Relaxed structures from a DFT study of one Hf atom on free-standing monolayer h-BN with a 21.8° tilt boundary of pentagons and heptagons, with B-B bonds

They can include metastable forms and reference structures, such as a clean host or a free molecule. Learned potentials proposed many of the starting structures, and made any amorphous part.

A slab (B48HfN48), relaxed in r2SCAN+rVV10:
97
Lattice="13.252 0 0 0 19.331 0 0 0 14" pbc="T T F"
N 3.403 9.658 5.101
N 10.027 9.662 5.072
B 4.264 8.551 5.24
B 10.89 8.553 5.18
N 12.264 8.943 5.235
B 4.267 10.766 5.218
B 10.891 10.765 5.216
N 5.636 8.944 5.283
B 2.007 9.658 5.348
B 8.633 9.658 5.336
N 5.639 10.373 5.27
N 12.264 10.372 5.258
N 10.397 7.261 5.388
N 3.777 12.058 5.432
B 8.971 7.133 5.547
N 3.77 7.264 5.476
B 0.028 7.972 5.47
B 6.654 7.973 5.493
N 1.437 8.296 5.503
N 8.064 8.295 5.479
N 1.441 11.023 5.489
N 8.066 11.02 5.507
B 0.031 11.341 5.484
B 6.657 11.342 5.498
N 10.4 12.052 5.458
N 12.786 6.593 5.644
B 2.345 7.134 5.612
B 2.351 12.185 5.574
B 8.975 12.179 5.607
B 4.744 6.251 5.746
B 11.372 6.25 5.654
N 6.156 6.598 5.693
N 6.164 12.721 5.688
N 12.789 12.718 5.68
B 4.752 13.069 5.706
B 11.377 13.061 5.725
N 8.5 5.796 5.82
N 1.882 13.523 5.842
B 0.465 5.519 5.911
B 7.088 5.52 5.912
N 1.875 5.798 5.895
N 8.507 13.515 5.896
B 0.47 13.796 5.905
B 7.095 13.794 5.944
B 9.454 4.727 6.036
N 10.888 4.933 5.953
N 4.273 14.389 6.015
N 4.262 4.938 6.079
N 10.896 14.375 6.054
B 2.837 14.593 6.069
B 9.461 14.58 6.137
B 11.837 3.873 6.194
N 6.619 4.181 6.212
N 13.247 4.172 6.184
B 2.826 4.731 6.159
N 0.001 15.139 6.187
N 6.629 15.136 6.235
B 5.212 3.87 6.308
B 11.848 15.437 6.28
B 5.222 15.453 6.272
N 8.974 3.42 6.397
N 2.359 15.907 6.4
N 11.361 2.538 6.464
B 0.928 3.132 6.541
B 7.555 3.127 6.483
N 2.347 3.429 6.541
N 8.984 15.887 6.503
B 0.942 16.197 6.451
B 7.562 16.187 6.54
N 4.754 2.536 6.625
N 4.761 16.793 6.563
N 11.381 16.772 6.598
B 12.282 1.432 6.702
B 9.947 2.404 6.687
B 3.33 16.934 6.7
B 5.67 1.398 6.797
N 0.431 1.774 6.836
N 7.082 1.78 6.806
B 3.327 2.399 6.847
B 9.957 16.907 6.798
N 0.456 17.544 6.756
N 7.083 17.539 6.842
B 5.672 17.931 6.783
B 12.302 17.891 6.759
N 5.13 19.329 6.937
N 11.767 19.318 6.959
B 1.445 18.509 7.143
B 3.687 0.008 7.182
B 8.077 0.826 7.151
N 9.48 1.175 7.197
N 2.846 18.17 7.154
B 8.076 18.498 7.182
B 10.301 19.327 7.208
N 2.873 1.175 7.344
N 9.481 18.147 7.264
B 1.443 0.827 7.386
Hf 12.981 0.62 8.928

A slab (B48HfN48), relaxed in r2SCAN+rVV10:
97
Lattice="13.252 0 0 0 19.331 0 0 0 14" pbc="T T F"
N 3.4 9.673 5.032
N 10.03 9.673 5.019
B 4.263 8.566 5.155
B 10.893 8.566 5.156
N 5.637 8.958 5.197
N 12.265 8.958 5.213
N 5.637 10.387 5.2
N 12.266 10.387 5.216
B 4.263 10.779 5.163
B 10.893 10.779 5.158
B 2.008 9.672 5.305
B 8.635 9.672 5.278
N 3.772 7.277 5.391
N 10.4 7.278 5.387
B 6.655 7.99 5.428
N 8.065 8.312 5.434
N 8.066 11.034 5.433
B 6.655 11.354 5.429
N 3.772 12.066 5.407
N 10.401 12.067 5.39
B 8.974 7.152 5.533
B 0.03 7.991 5.451
N 1.439 8.312 5.46
N 1.439 11.031 5.473
B 0.03 11.352 5.464
B 8.974 12.192 5.53
N 6.16 6.614 5.628
N 12.787 6.616 5.65
B 2.348 7.152 5.551
B 2.348 12.19 5.572
N 6.16 12.73 5.631
B 4.747 6.268 5.667
B 11.374 6.272 5.676
N 12.788 12.726 5.674
B 4.748 13.075 5.681
B 11.376 13.07 5.69
N 1.878 5.82 5.843
N 8.503 5.819 5.819
N 8.503 13.527 5.808
B 0.467 5.544 5.906
B 7.091 5.54 5.876
N 1.879 13.52 5.876
B 0.468 13.794 5.945
B 7.091 13.804 5.871
N 4.267 4.954 5.999
N 10.892 4.958 6.005
N 4.268 14.387 6.02
N 10.893 14.386 6.018
B 2.831 4.753 6.081
B 9.457 4.756 6.065
B 2.833 14.586 6.114
B 9.454 14.59 6.052
B 5.216 3.89 6.24
N 6.622 4.199 6.169
N 13.25 4.206 6.208
N 6.621 15.145 6.169
B 11.844 3.9 6.264
N 0 15.129 6.265
B 11.849 15.427 6.311
B 5.217 15.452 6.255
N 2.353 3.448 6.444
N 8.976 3.446 6.414
N 8.965 15.902 6.378
N 4.753 2.554 6.547
B 7.555 3.145 6.456
B 0.932 3.151 6.502
N 2.36 15.89 6.483
B 7.551 16.195 6.456
N 11.378 2.564 6.569
B 0.941 16.187 6.555
N 4.761 16.79 6.567
N 11.371 16.773 6.625
B 5.661 1.413 6.733
B 3.326 2.423 6.725
B 9.95 2.43 6.703
B 9.936 16.896 6.723
B 5.665 17.936 6.746
B 12.291 1.429 6.773
N 0.45 1.803 6.813
N 7.071 1.793 6.758
B 3.335 16.918 6.755
N 7.082 17.549 6.786
N 5.119 0.008 6.877
N 11.737 0.028 6.912
N 0.469 17.528 6.874
B 12.308 17.919 6.951
B 3.68 0.008 7.116
B 10.306 0.032 7.117
B 1.446 0.834 7.134
B 8.063 0.832 7.091
N 9.457 1.18 7.119
N 2.846 1.182 7.17
N 9.489 18.148 7.244
N 2.858 18.162 7.192
B 1.457 18.502 7.159
B 8.062 18.504 7.15
Hf 10.967 17.313 8.981

A slab (B48HfN48), relaxed in r2SCAN+rVV10:
97
Lattice="13.252 0 0 0 19.331 0 0 0 14" pbc="T T F"
N 3.405 9.675 5.102
N 10.029 9.672 5.072
B 4.269 8.567 5.213
B 10.893 8.568 5.21
N 12.266 10.39 5.239
B 4.266 10.781 5.246
B 10.892 10.78 5.186
N 5.641 8.96 5.267
N 12.266 8.96 5.255
B 2.009 9.674 5.349
B 8.635 9.674 5.336
N 5.638 10.388 5.287
N 3.779 7.274 5.422
N 10.402 7.279 5.446
N 10.399 12.07 5.401
B 0.033 7.99 5.476
B 6.659 7.989 5.49
N 1.443 8.309 5.484
N 8.068 8.311 5.501
N 1.439 11.036 5.51
N 8.066 11.036 5.485
B 0.03 11.359 5.478
B 6.655 11.358 5.5
N 3.772 12.067 5.487
B 2.352 7.147 5.564
B 8.977 7.152 5.596
B 2.347 12.197 5.623
B 8.973 12.198 5.558
B 4.754 6.262 5.693
B 11.379 6.27 5.711
N 6.166 6.61 5.676
N 12.791 6.612 5.667
N 6.158 12.733 5.704
N 12.788 12.738 5.658
B 11.374 13.08 5.669
N 1.884 5.807 5.828
B 4.745 13.08 5.758
N 8.502 13.535 5.835
B 0.472 5.535 5.891
B 7.097 5.537 5.93
N 8.509 5.816 5.881
N 1.877 13.532 5.909
B 0.467 13.811 5.926
B 7.09 13.81 5.926
N 4.275 4.941 6
N 10.898 4.955 6.038
N 10.89 14.397 5.97
B 2.839 4.737 6.054
B 9.463 4.751 6.122
N 4.264 14.393 6.093
B 9.456 14.603 6.052
N 0.003 4.191 6.172
N 6.63 4.194 6.221
B 2.828 14.6 6.174
N 6.621 15.149 6.226
N 13.249 15.158 6.201
B 11.839 15.457 6.21
B 5.224 3.877 6.258
B 11.85 3.894 6.265
B 5.214 15.46 6.321
B 0.943 3.134 6.437
N 2.361 3.423 6.385
N 8.976 15.91 6.412
B 7.563 3.144 6.527
N 8.986 3.443 6.488
B 7.557 16.203 6.495
N 11.362 16.792 6.477
N 4.763 2.538 6.551
N 11.383 2.559 6.586
N 2.349 15.902 6.556
B 0.93 16.199 6.555
N 4.756 16.796 6.635
N 0.458 1.787 6.746
B 3.332 2.397 6.687
B 9.949 16.928 6.699
B 12.284 17.899 6.71
B 5.673 1.401 6.775
B 12.304 1.441 6.752
N 7.085 1.793 6.832
B 9.959 2.425 6.787
N 0.432 17.558 6.848
N 7.084 17.552 6.814
B 5.672 17.934 6.802
N 5.132 0.004 6.936
B 3.329 16.933 6.857
N 11.768 0.015 6.958
B 1.447 0.823 7.136
N 2.848 1.163 7.145
B 10.302 0.006 7.207
B 8.078 0.836 7.177
N 9.482 18.158 7.204
B 8.078 18.507 7.155
B 3.689 19.325 7.18
N 9.483 1.186 7.257
N 2.876 18.159 7.35
B 1.446 18.507 7.393
Hf 12.985 18.73 8.928

A slab (B48HfN48), relaxed in r2SCAN+rVV10:
97
Lattice="13.252 0 0 0 19.331 0 0 0 14" pbc="T T F"
N 3.399 9.668 5.909
N 10.025 9.667 5.889
B 4.263 8.56 6.039
B 10.889 8.561 6.02
B 4.261 10.775 6.039
B 10.888 10.772 6.032
Hf 0.218 0.016 6.059
N 5.635 8.953 6.086
N 12.263 8.952 6.073
N 5.634 10.382 6.087
N 12.262 10.381 6.081
B 2.006 9.667 6.171
B 8.631 9.666 6.161
N 3.772 7.272 6.274
N 10.397 7.274 6.258
B 0.028 7.984 6.313
B 6.653 7.985 6.317
N 1.438 8.306 6.328
N 8.063 8.306 6.32
N 1.437 11.029 6.33
N 8.061 11.025 6.33
B 0.027 11.348 6.323
B 6.651 11.348 6.324
N 3.769 12.064 6.272
N 10.395 12.057 6.282
B 2.347 7.145 6.424
B 8.972 7.147 6.415
B 2.344 12.19 6.424
B 8.969 12.181 6.438
B 11.373 6.268 6.546
N 6.159 6.61 6.518
N 12.787 6.609 6.512
N 6.155 12.723 6.527
N 12.784 12.722 6.534
B 4.747 6.263 6.553
B 4.744 13.072 6.555
B 11.369 13.059 6.578
N 1.879 5.81 6.712
N 8.502 5.817 6.711
N 1.875 13.526 6.711
N 8.498 13.51 6.744
B 0.467 5.535 6.764
B 7.091 5.538 6.77
B 0.464 13.796 6.78
B 7.086 13.792 6.792
N 4.268 4.949 6.885
N 10.891 4.96 6.886
N 4.262 14.389 6.881
N 10.886 14.363 6.934
B 2.828 14.594 6.95
B 2.834 4.746 6.961
B 9.456 4.754 6.959
B 9.45 14.569 7.008
B 5.219 3.885 7.132
B 11.838 3.895 7.126
N 0 4.192 7.057
N 6.623 4.198 7.067
N 6.617 15.132 7.089
N 13.246 15.137 7.086
B 5.213 15.45 7.135
B 11.833 15.422 7.182
N 2.359 3.44 7.332
N 8.975 3.449 7.32
N 2.35 15.905 7.306
N 4.76 2.548 7.444
N 11.364 2.572 7.426
B 7.558 3.147 7.358
B 0.942 3.153 7.37
N 8.968 15.871 7.379
B 0.935 16.187 7.356
B 7.55 16.179 7.398
N 4.754 16.79 7.437
B 12.275 1.421 7.538
N 11.359 16.74 7.516
B 5.672 1.407 7.628
B 3.336 2.415 7.634
B 9.95 2.427 7.597
B 3.329 16.929 7.609
B 5.668 17.928 7.634
N 0.46 1.8 7.707
N 7.079 1.793 7.652
B 9.938 16.889 7.674
N 0.44 17.548 7.691
N 7.074 17.535 7.684
B 12.256 17.882 7.691
N 5.13 0.002 7.773
N 11.752 19.304 7.835
B 3.694 0.005 8.026
B 8.072 0.828 7.972
N 9.473 1.171 8.022
B 8.067 18.499 8.003
B 10.291 19.321 8.014
B 1.459 0.837 8.092
N 2.869 1.18 8.111
N 9.465 18.147 8.087
N 2.861 18.163 8.081
B 1.456 18.517 8.068

A slab (B48HfN48), relaxed in r2SCAN+rVV10:
97
Lattice="13.252 0 0 0 19.331 0 0 0 14" pbc="T T F"
Hf 12.864 16.973 5.648
N 3.4 9.664 6.147
N 10.026 9.663 6.145
B 4.263 8.557 6.279
B 10.889 8.556 6.282
N 5.636 8.949 6.331
N 12.262 8.949 6.332
N 5.636 10.377 6.336
N 12.263 10.378 6.333
B 4.263 10.77 6.287
B 10.888 10.768 6.283
B 2.007 9.662 6.417
B 8.633 9.662 6.419
N 3.771 7.269 6.517
N 10.397 7.271 6.532
N 3.772 12.056 6.539
N 10.396 12.053 6.535
B 0.028 7.983 6.574
B 6.653 7.982 6.573
N 1.438 8.305 6.578
N 8.063 8.304 6.585
N 1.438 11.024 6.582
N 8.063 11.021 6.587
B 0.028 11.342 6.573
B 6.654 11.342 6.579
B 2.346 7.144 6.674
B 8.972 7.146 6.689
B 2.348 12.179 6.691
B 8.97 12.178 6.689
B 4.747 6.262 6.805
B 11.372 6.268 6.829
N 6.159 6.609 6.778
N 12.785 6.612 6.788
N 6.16 12.716 6.79
N 12.786 12.719 6.785
B 4.749 13.059 6.832
B 11.368 13.054 6.834
B 0.464 5.54 7.042
B 7.09 5.539 7.043
N 1.877 5.814 6.972
N 8.502 5.817 6.994
N 1.878 13.512 7
N 8.5 13.51 6.987
B 0.47 13.78 7.033
B 7.089 13.788 7.043
N 4.266 4.949 7.138
B 2.83 4.748 7.21
N 10.89 4.961 7.182
N 4.272 14.367 7.191
N 10.88 14.354 7.199
B 9.449 14.572 7.231
N 6.622 4.201 7.344
B 9.455 4.756 7.253
B 2.841 14.564 7.282
N 6.624 15.129 7.343
N 13.247 15.137 7.348
B 5.217 3.888 7.391
B 11.841 3.901 7.435
N 13.247 4.205 7.354
B 5.221 15.434 7.43
B 11.822 15.419 7.416
B 0.93 3.148 7.627
B 7.554 3.15 7.649
N 2.351 3.442 7.566
N 8.975 3.453 7.624
N 8.978 15.893 7.553
B 7.556 16.19 7.608
N 4.754 2.548 7.688
N 2.373 15.855 7.695
B 0.962 16.17 7.688
N 4.76 16.771 7.744
N 11.385 16.784 7.68
B 3.326 2.418 7.844
N 11.375 2.57 7.76
B 9.942 16.923 7.828
B 12.287 17.976 7.846
B 5.664 1.408 7.884
B 12.284 1.429 7.925
N 0.445 1.799 7.926
N 7.071 1.797 7.939
B 9.948 2.433 7.922
B 3.339 16.896 7.932
N 7.076 17.542 7.902
B 5.666 17.923 7.893
N 5.117 -0.002 8.018
N 0.45 17.523 7.961
N 11.735 0.033 8.075
B 3.677 0 8.238
B 1.443 0.831 8.218
B 1.457 18.504 8.242
B 8.07 18.506 8.226
B 10.298 0.017 8.278
B 8.066 0.834 8.262
N 2.842 1.173 8.272
N 2.847 18.153 8.322
N 9.47 18.162 8.278
N 9.461 1.186 8.352

A slab (B48HfN48), relaxed in r2SCAN+rVV10:
97
Lattice="13.252 0 0 0 19.331 0 0 0 14" pbc="T T F"
Hf 0.28 0 5.932
N 3.4 9.666 5.917
N 10.024 9.666 5.903
B 4.262 8.558 6.047
B 10.888 8.56 6.036
B 4.262 10.773 6.047
B 10.888 10.771 6.037
N 5.634 8.951 6.097
N 12.262 8.951 6.086
N 5.634 10.38 6.097
N 12.262 10.38 6.086
B 2.006 9.666 6.176
B 8.631 9.666 6.173
N 3.77 7.269 6.276
N 10.396 7.273 6.28
B 0.027 7.984 6.323
B 6.652 7.984 6.329
N 1.437 8.303 6.332
N 8.062 8.306 6.336
N 1.437 11.028 6.332
N 8.062 11.025 6.336
B 0.027 11.347 6.323
B 6.652 11.347 6.329
N 3.77 12.062 6.277
N 10.396 12.058 6.28
B 2.345 7.142 6.424
B 8.97 7.148 6.436
B 2.345 12.189 6.425
B 8.97 12.183 6.437
N 6.157 6.608 6.528
N 12.785 6.609 6.528
N 6.157 12.723 6.529
N 12.785 12.722 6.529
B 4.745 6.259 6.556
B 11.371 6.269 6.569
B 4.745 13.072 6.556
B 11.371 13.062 6.57
N 1.876 5.805 6.707
N 8.5 5.818 6.736
N 1.876 13.526 6.708
N 8.5 13.513 6.737
B 0.465 5.535 6.772
B 7.088 5.538 6.786
B 0.465 13.796 6.773
B 7.088 13.793 6.787
B 2.83 4.737 6.946
N 4.264 4.943 6.88
N 10.889 4.962 6.918
N 4.264 14.388 6.881
N 10.889 14.37 6.92
B 2.83 14.594 6.947
B 9.453 4.758 6.991
B 9.453 14.573 6.992
B 5.215 3.88 7.132
N 6.619 4.197 7.08
N 13.248 4.194 7.074
N 6.619 15.134 7.081
N 13.248 15.137 7.075
B 5.215 15.451 7.133
B 11.838 3.903 7.166
B 11.838 15.428 7.167
B 0.936 3.145 7.347
N 2.352 3.427 7.301
N 2.352 15.904 7.302
B 0.936 16.186 7.348
N 4.755 2.543 7.438
B 7.553 3.148 7.38
N 8.972 3.453 7.355
N 8.972 15.878 7.356
B 7.553 16.183 7.381
N 4.755 16.788 7.439
N 11.366 2.579 7.498
N 11.366 16.752 7.5
B 5.667 1.403 7.633
B 3.33 2.404 7.614
B 9.942 2.434 7.642
B 3.33 16.927 7.614
B 9.942 16.897 7.643
B 5.667 17.928 7.633
B 12.267 1.441 7.651
N 0.443 1.784 7.665
N 7.075 1.794 7.67
N 0.443 17.547 7.666
N 7.075 17.537 7.671
B 12.267 17.89 7.651
N 5.128 0 7.78
N 11.754 0 7.806
B 3.69 0 8.034
B 10.289 0 7.996
B 1.455 0.816 8.044
B 8.066 0.829 7.985
N 9.467 1.176 8.048
N 9.467 18.155 8.049
B 1.455 18.515 8.045
B 8.066 18.502 7.985
N 2.861 1.175 8.097
N 2.862 18.156 8.097

A slab (B48HfN48, net moment 2 μB), relaxed in r2SCAN+rVV10:
97
Lattice="13.252 0 0 0 19.331 0 0 0 14" pbc="T T F"
N 3.403 9.648 5.843
N 10.031 9.648 5.846
B 4.265 8.541 5.969
B 10.894 8.541 5.97
N 5.638 8.934 6.015
N 12.266 8.933 6.018
N 5.638 10.363 6.012
N 12.266 10.364 6.015
B 4.265 10.756 5.964
B 10.894 10.756 5.964
Hf 1.852 19.316 6.041
B 2.006 9.649 6.088
B 8.634 9.649 6.089
N 10.402 7.25 6.182
N 3.773 7.251 6.188
B 0.031 7.958 6.227
B 6.656 7.964 6.232
N 1.44 8.283 6.236
N 8.066 8.285 6.238
N 1.44 11.015 6.23
N 8.066 11.013 6.232
B 0.031 11.34 6.221
B 6.656 11.334 6.226
N 3.773 12.047 6.177
N 10.402 12.048 6.171
B 2.347 7.121 6.322
B 8.975 7.123 6.324
B 2.347 12.177 6.313
B 8.975 12.175 6.314
B 11.377 6.234 6.433
N 6.161 6.586 6.42
N 12.79 6.575 6.402
N 6.161 12.713 6.409
N 12.79 12.723 6.391
B 4.749 13.06 6.438
B 11.377 13.065 6.421
B 4.749 6.238 6.451
B 0.468 5.492 6.624
N 1.878 5.78 6.583
N 8.505 5.786 6.595
N 1.878 13.519 6.571
N 8.505 13.513 6.582
B 0.468 13.806 6.613
B 7.092 13.789 6.644
N 10.897 4.913 6.737
B 7.092 5.51 6.657
N 4.266 14.381 6.745
N 10.897 14.386 6.723
B 2.83 4.715 6.822
B 9.46 4.717 6.821
N 4.266 4.918 6.759
B 2.83 14.584 6.81
B 9.46 14.582 6.807
N 0.002 4.136 6.882
N 6.622 4.168 6.944
N 6.622 15.131 6.93
N 0.002 15.162 6.87
B 11.845 15.456 6.948
B 11.845 3.843 6.961
B 5.216 3.854 6.997
B 5.216 15.444 6.985
B 0.933 3.076 7.176
B 7.56 3.118 7.234
N 2.351 3.405 7.169
N 8.981 3.412 7.179
N 2.351 15.894 7.158
N 8.981 15.887 7.165
B 0.933 16.222 7.166
B 7.56 16.18 7.222
N 4.75 2.511 7.288
N 11.379 2.51 7.273
N 4.75 16.787 7.279
N 11.379 16.788 7.263
B 3.322 2.381 7.442
B 3.322 16.916 7.434
B 5.675 1.38 7.494
B 12.281 1.368 7.463
N 0.456 1.708 7.48
N 7.078 1.772 7.543
B 9.953 2.389 7.472
B 9.953 16.909 7.461
N 7.078 17.526 7.535
N 0.456 17.589 7.474
B 5.675 17.917 7.488
B 12.281 17.93 7.457
N 5.144 19.314 7.632
N 11.722 19.314 7.634
B 3.698 19.314 7.824
B 8.07 0.813 7.887
N 2.831 1.136 7.906
N 9.467 1.161 7.948
N 9.467 18.135 7.942
N 2.831 18.16 7.902
B 8.07 18.483 7.883
B 10.292 19.314 7.887
B 1.4 0.781 8.157
B 1.4 18.514 8.155

A slab (B48HfN48), relaxed in r2SCAN+rVV10:
97
Lattice="13.252 0 0 0 19.331 0 0 0 14" pbc="T T F"
N 3.405 9.673 5.842
N 10.033 9.673 5.846
Hf 1.855 0.013 6.039
B 4.267 8.566 5.974
B 10.895 8.567 5.975
N 5.64 8.959 6.018
N 12.268 8.959 6.022
N 5.64 10.388 6.007
N 12.268 10.389 6.011
B 4.267 10.78 5.956
B 10.896 10.78 5.958
B 2.008 9.674 6.087
B 8.636 9.674 6.089
N 3.775 7.277 6.199
N 10.403 7.276 6.193
B 0.033 7.984 6.234
B 6.658 7.99 6.238
N 1.442 8.309 6.24
N 8.068 8.311 6.243
N 1.442 11.041 6.225
N 8.068 11.039 6.225
B 0.033 11.365 6.214
B 6.658 11.36 6.217
N 3.775 12.073 6.164
N 10.404 12.074 6.158
B 2.349 7.147 6.332
B 8.977 7.15 6.335
B 2.349 12.203 6.302
B 8.977 12.201 6.302
B 11.379 6.26 6.446
N 6.163 6.613 6.431
N 12.792 6.602 6.413
N 6.163 12.739 6.395
N 12.792 12.749 6.379
B 4.75 13.087 6.423
B 11.379 13.092 6.406
B 4.751 6.265 6.463
B 0.47 5.519 6.637
N 1.879 5.806 6.595
N 8.507 5.813 6.609
N 1.88 13.545 6.557
N 8.507 13.54 6.565
B 0.47 13.833 6.599
B 7.094 13.816 6.627
B 7.094 5.537 6.67
N 4.268 14.408 6.729
N 10.899 14.413 6.705
B 2.832 4.742 6.835
B 9.462 4.745 6.836
N 4.268 4.945 6.772
N 10.898 4.941 6.752
B 2.832 14.61 6.795
B 9.462 14.609 6.788
N 0.004 4.163 6.895
N 0.004 15.189 6.856
N 6.624 15.158 6.912
B 11.847 15.483 6.932
B 5.218 3.881 7.009
B 11.847 3.87 6.974
N 6.624 4.195 6.957
B 5.218 15.471 6.969
N 2.353 15.92 7.144
N 8.983 15.914 7.145
B 0.935 3.102 7.186
B 7.562 3.145 7.247
N 2.353 3.431 7.18
N 8.982 3.439 7.194
B 0.935 16.249 7.154
B 7.562 16.207 7.205
N 11.382 16.815 7.247
N 4.752 2.537 7.297
N 11.381 2.537 7.284
N 4.752 16.813 7.267
B 3.324 2.407 7.449
B 3.324 16.941 7.423
B 9.955 16.935 7.445
B 12.283 17.956 7.448
B 5.677 1.405 7.498
B 12.283 1.393 7.468
N 0.457 1.734 7.487
B 9.955 2.415 7.483
N 0.458 17.615 7.465
N 7.08 17.551 7.523
B 5.677 17.943 7.48
N 5.146 0.008 7.631
N 11.724 0.008 7.632
N 7.08 1.797 7.551
B 3.7 0.006 7.823
B 10.294 0.007 7.885
B 8.072 0.836 7.89
N 2.833 1.159 7.908
N 2.833 18.183 7.898
N 9.469 18.159 7.931
B 8.072 18.508 7.875
N 9.469 1.185 7.954
B 1.402 0.804 8.158
B 1.402 18.536 8.15

A slab (B48HfN48, net moment 2 μB), relaxed in r2SCAN+rVV10:
97
Lattice="13.252 0 0 0 19.331 0 0 0 14" pbc="T T F"
N 10.022 9.632 4.946
N 3.405 9.638 5.022
B 10.884 10.744 5.043
B 10.891 8.536 5.141
N 12.261 10.359 5.114
B 4.263 10.751 5.133
B 4.271 8.536 5.187
N 5.644 8.931 5.227
N 12.266 8.929 5.178
N 5.635 10.36 5.194
B 2.013 9.648 5.293
B 8.635 9.643 5.259
N 3.766 12.044 5.347
N 10.386 12.034 5.264
N 1.435 11.006 5.422
N 8.059 11.006 5.389
B 0.024 11.324 5.381
B 6.65 11.334 5.397
B 8.962 12.168 5.448
N 3.786 7.255 5.472
N 10.403 7.267 5.472
B 0.035 7.986 5.503
B 6.663 7.972 5.508
N 1.447 8.297 5.504
N 8.072 8.291 5.503
B 2.342 12.169 5.509
N 6.148 12.713 5.576
N 12.778 12.695 5.581
B 11.36 13.026 5.59
B 4.735 13.062 5.613
B 2.362 7.145 5.655
B 8.982 7.14 5.665
N 8.485 13.501 5.744
B 4.764 6.26 5.802
N 6.176 6.603 5.763
N 12.797 6.635 5.817
N 1.87 13.5 5.806
B 7.074 13.791 5.811
B 11.38 6.305 5.865
B 0.457 13.761 5.879
N 4.252 14.381 5.935
N 10.869 14.32 5.962
B 2.818 14.577 6.036
B 9.435 14.553 6.018
B 7.106 5.545 6.087
N 1.9 5.838 6.05
N 8.517 5.827 6.064
N 6.6 15.138 6.1
N 4.292 4.961 6.194
B 0.487 5.599 6.185
N 13.237 15.079 6.245
B 5.194 15.455 6.175
B 2.861 4.78 6.33
N 10.897 5.045 6.346
B 11.82 15.338 6.305
N 6.648 4.206 6.409
B 9.469 4.791 6.425
N 2.339 15.882 6.409
N 8.948 15.857 6.394
B 7.533 16.187 6.404
B 5.24 3.893 6.459
B 0.921 16.139 6.549
N 4.729 16.798 6.489
B 3.297 16.941 6.646
N 0.022 4.326 6.691
N 11.335 16.616 6.722
N 7.059 17.547 6.705
B 5.648 17.934 6.702
N 4.778 2.556 6.77
B 7.584 3.165 6.761
N 2.394 3.505 6.797
B 11.85 4.086 6.809
B 9.914 16.84 6.788
N 5.122 0.004 6.92
B 5.695 1.405 6.891
N 9 3.487 6.856
N 7.114 1.795 6.983
B 3.355 2.433 7.02
B 0.985 3.292 7.01
N 0.423 17.456 6.967
B 12.24 17.669 7.084
N 2.81 18.2 7.054
B 8.057 18.491 7.087
B 3.672 0.016 7.151
N 9.43 18.101 7.205
B 1.396 18.525 7.17
B 8.121 0.82 7.257
B 9.974 2.504 7.311
N 2.879 1.179 7.441
N 11.368 2.886 7.429
B 1.448 0.868 7.537
N 9.533 1.149 7.505
B 10.295 19.216 7.492
N 0.492 2.023 7.554
N 11.716 18.924 7.618
B 12.363 2.057 8.001
Hf 12.951 0.237 9.054

A slab (B48HfN48, net moment 2 μB), relaxed in r2SCAN+rVV10:
97
Lattice="13.252 0 0 0 19.331 0 0 0 14" pbc="T T F"
Hf 12.954 0.291 4.931
B 12.367 2.071 6.051
N 11.719 18.931 6.343
B 1.451 0.874 6.478
N 9.536 1.155 6.513
N 0.495 2.028 6.495
B 10.297 19.22 6.479
N 2.882 1.185 6.584
N 11.372 2.885 6.644
B 9.977 2.503 6.746
N 9.431 18.096 6.728
B 3.676 0.016 6.84
B 8.123 0.822 6.752
B 1.4 18.523 6.794
B 12.244 17.663 6.85
N 2.814 18.196 6.901
B 8.059 18.488 6.87
B 3.357 2.43 7.032
N 0.427 17.45 6.972
N 5.125 0.001 7.073
B 5.698 1.401 7.136
N 7.118 1.79 7.056
B 0.988 3.287 7.061
B 9.916 16.829 7.126
N 9.005 3.478 7.219
N 11.337 16.603 7.188
N 7.062 17.538 7.24
N 4.781 2.55 7.283
B 7.587 3.157 7.304
N 2.397 3.497 7.276
B 11.854 4.077 7.277
B 3.3 16.933 7.294
B 5.652 17.927 7.259
N 0.025 4.316 7.395
B 0.924 16.129 7.378
N 8.951 15.844 7.517
N 2.342 15.871 7.519
B 7.536 16.175 7.522
N 4.732 16.789 7.455
B 5.243 3.884 7.61
B 11.823 15.326 7.607
N 6.652 4.195 7.665
B 2.864 4.771 7.747
B 9.473 4.779 7.661
N 10.901 5.033 7.748
N 13.24 15.067 7.675
N 6.603 15.126 7.83
B 5.197 15.445 7.761
N 4.295 4.951 7.883
B 0.49 5.59 7.897
B 9.438 14.541 7.897
B 2.821 14.567 7.898
B 7.11 5.534 7.988
N 1.903 5.829 8.026
N 8.521 5.816 8.019
N 10.872 14.307 7.951
N 4.255 14.372 8.002
N 1.873 13.492 8.136
B 0.46 13.751 8.054
B 7.077 13.782 8.126
B 11.384 6.295 8.222
N 8.488 13.492 8.186
B 4.768 6.253 8.267
N 6.179 6.595 8.303
N 12.801 6.626 8.262
B 11.363 13.019 8.34
B 4.739 13.056 8.337
B 2.366 7.14 8.405
B 8.986 7.132 8.405
N 6.151 12.708 8.378
N 12.781 12.689 8.36
B 0.038 7.983 8.549
B 6.666 7.968 8.538
N 1.45 8.295 8.537
N 8.076 8.287 8.542
B 2.345 12.166 8.455
B 8.965 12.163 8.501
N 3.789 7.252 8.588
N 10.406 7.261 8.608
N 1.438 11.005 8.564
N 8.063 11.003 8.59
B 0.027 11.323 8.593
B 6.653 11.332 8.58
N 3.769 12.042 8.618
B 2.016 9.649 8.72
N 10.389 12.031 8.679
B 4.275 8.538 8.849
N 5.647 8.932 8.799
B 8.638 9.643 8.754
N 5.639 10.362 8.805
B 10.894 8.539 8.907
N 12.269 8.932 8.857
N 12.264 10.363 8.877
B 10.887 10.749 8.936
B 4.266 10.755 8.857
N 3.409 9.644 8.991
N 10.025 9.64 9.069
